Relaxed structures: CsK2AsO4

In CsK2AsO4 at 5 GPa, every As atom was replaced by P, Sb or Bi. Each began in the structure of CsK2AsO4, and the atoms and the lattice relaxed at 5 GPa within its symmetry.

CsK2AsO4 (I-42m), at 5 GPa, relaxed in vdW-DF3-opt2 (Quantum ESPRESSO):
{"group": "I-42m", "cell": {"a": 6.257, "c": 7.328}, "sites": [["As", "2b", 0, 0, 0.5], ["Cs", "2a", 0, 0, 0], ["K", "4d", 0, 0.5, 0.25], ["O", "8i", 0.1639, 0.1639, 0.3715]]}

CsK2AsO4 (I-42m), at 5 GPa, relaxed in r2SCAN+D3(BJ)-ATM+SOC (our DFT code):
{"group": "I-42m", "cell": {"a": 6.23, "c": 7.355}, "sites": [["As", "2b", 0, 0, 0.5], ["Cs", "2a", 0, 0, 0], ["K", "4d", 0, 0.5, 0.25], ["O", "8i", 0.1601, 0.1601, 0.3737]]}

CsK2PO4 (I-42m), at 5 GPa, relaxed in r2SCAN (our DFT code):
{"group": "I-42m", "cell": {"a": 6.104, "c": 7.311}, "sites": [["Cs", "2a", 0, 0, 0], ["K", "4d", 0, 0.5, 0.25], ["O", "8i", 0.1479, 0.1479, 0.3811], ["P", "2b", 0, 0, 0.5]]}

CsK2PO4 (I-42m), at 5 GPa, relaxed in PBEsol (our DFT code):
{"group": "I-42m", "cell": {"a": 6.08, "c": 7.249}, "sites": [["Cs", "2a", 0, 0, 0], ["K", "4d", 0, 0.5, 0.25], ["O", "8i", 0.1493, 0.1493, 0.3795], ["P", "2b", 0, 0, 0.5]]}

CsK2PO4 (I-42m), at 5 GPa, relaxed in vdW-DF3-opt2 (Quantum ESPRESSO):
{"group": "I-42m", "cell": {"a": 6.09, "c": 7.254}, "sites": [["Cs", "2a", 0, 0, 0], ["K", "4d", 0, 0.5, 0.25], ["O", "8i", 0.15, 0.15, 0.3797], ["P", "2b", 0, 0, 0.5]]}

CsK2PO4 (I-42m), at 5 GPa, relaxed in r2SCAN+D3(BJ)-ATM+SOC (our DFT code):
{"group": "I-42m", "cell": {"a": 6.089, "c": 7.271}, "sites": [["Cs", "2a", 0, 0, 0], ["K", "4d", 0, 0.5, 0.25], ["O", "8i", 0.1483, 0.1483, 0.3808], ["P", "2b", 0, 0, 0.5]]}

CsK2PO4 (I-42m), at 5 GPa, relaxed in LDA (CP2K):
{"group": "I-42m", "cell": {"a": 5.99, "c": 7.193}, "sites": [["Cs", "2a", 0, 0, 0], ["K", "4d", 0, 0.5, 0.25], ["O", "8i", 0.1509, 0.1509, 0.3796], ["P", "2b", 0, 0, 0.5]]}

CsK2SbO4 (I-42m), at 5 GPa, relaxed in r2SCAN (our DFT code):
{"group": "I-42m", "cell": {"a": 6.408, "c": 7.509}, "sites": [["Cs", "2a", 0, 0, 0], ["K", "4d", 0, 0.5, 0.25], ["O", "8i", 0.1748, 0.1748, 0.3662], ["Sb", "2b", 0, 0, 0.5]]}

CsK2SbO4 (I-42m), at 5 GPa, relaxed in PBEsol (our DFT code):
{"group": "I-42m", "cell": {"a": 6.378, "c": 7.444}, "sites": [["Cs", "2a", 0, 0, 0], ["K", "4d", 0, 0.5, 0.25], ["O", "8i", 0.1767, 0.1767, 0.3649], ["Sb", "2b", 0, 0, 0.5]]}

CsK2SbO4 (I-42m), at 5 GPa, relaxed in vdW-DF3-opt2 (Quantum ESPRESSO):
{"group": "I-42m", "cell": {"a": 6.402, "c": 7.421}, "sites": [["Cs", "2a", 0, 0, 0], ["K", "4d", 0, 0.5, 0.25], ["O", "8i", 0.1784, 0.1784, 0.3653], ["Sb", "2b", 0, 0, 0.5]]}

CsK2SbO4 (I-42m), at 5 GPa, relaxed in r2SCAN+D3(BJ)-ATM+SOC (our DFT code):
{"group": "I-42m", "cell": {"a": 6.393, "c": 7.453}, "sites": [["Cs", "2a", 0, 0, 0], ["K", "4d", 0, 0.5, 0.25], ["O", "8i", 0.1755, 0.1755, 0.3661], ["Sb", "2b", 0, 0, 0.5]]}

CsK2SbO4 (I-42m), at 5 GPa, relaxed in LDA (CP2K):
{"group": "I-42m", "cell": {"a": 6.296, "c": 7.382}, "sites": [["Cs", "2a", 0, 0, 0], ["K", "4d", 0, 0.5, 0.25], ["O", "8i", 0.1788, 0.1788, 0.3638], ["Sb", "2b", 0, 0, 0.5]]}

CsK2BiO4 (I-42m), at 5 GPa, relaxed in r2SCAN (our DFT code):
{"group": "I-42m", "cell": {"a": 6.511, "c": 7.487}, "sites": [["Bi", "2b", 0, 0, 0.5], ["Cs", "2a", 0, 0, 0], ["K", "4d", 0, 0.5, 0.25], ["O", "8i", 0.1853, 0.1853, 0.3631]]}

CsK2BiO4 (I-42m), at 5 GPa, relaxed in PBEsol (our DFT code):
{"group": "I-42m", "cell": {"a": 6.473, "c": 7.433}, "sites": [["Bi", "2b", 0, 0, 0.5], ["Cs", "2a", 0, 0, 0], ["K", "4d", 0, 0.5, 0.25], ["O", "8i", 0.1871, 0.1871, 0.3623]]}

CsK2BiO4 (I-42m), at 5 GPa, relaxed in vdW-DF3-opt2 (Quantum ESPRESSO):
{"group": "I-42m", "cell": {"a": 6.5, "c": 7.392}, "sites": [["Bi", "2b", 0, 0, 0.5], ["Cs", "2a", 0, 0, 0], ["K", "4d", 0, 0.5, 0.25], ["O", "8i", 0.1891, 0.1891, 0.3632]]}

CsK2BiO4 (I-42m), at 5 GPa, relaxed in r2SCAN+D3(BJ)-ATM+SOC (our DFT code):
{"group": "I-42m", "cell": {"a": 6.495, "c": 7.417}, "sites": [["Bi", "2b", 0, 0, 0.5], ["Cs", "2a", 0, 0, 0], ["K", "4d", 0, 0.5, 0.25], ["O", "8i", 0.1863, 0.1863, 0.3634]]}

CsK2BiO4 (I-42m), at 5 GPa, relaxed in LDA (CP2K):
{"group": "I-42m", "cell": {"a": 6.388, "c": 7.39}, "sites": [["Bi", "2b", 0, 0, 0.5], ["Cs", "2a", 0, 0, 0], ["K", "4d", 0, 0.5, 0.25], ["O", "8i", 0.1879, 0.1879, 0.3601]]}
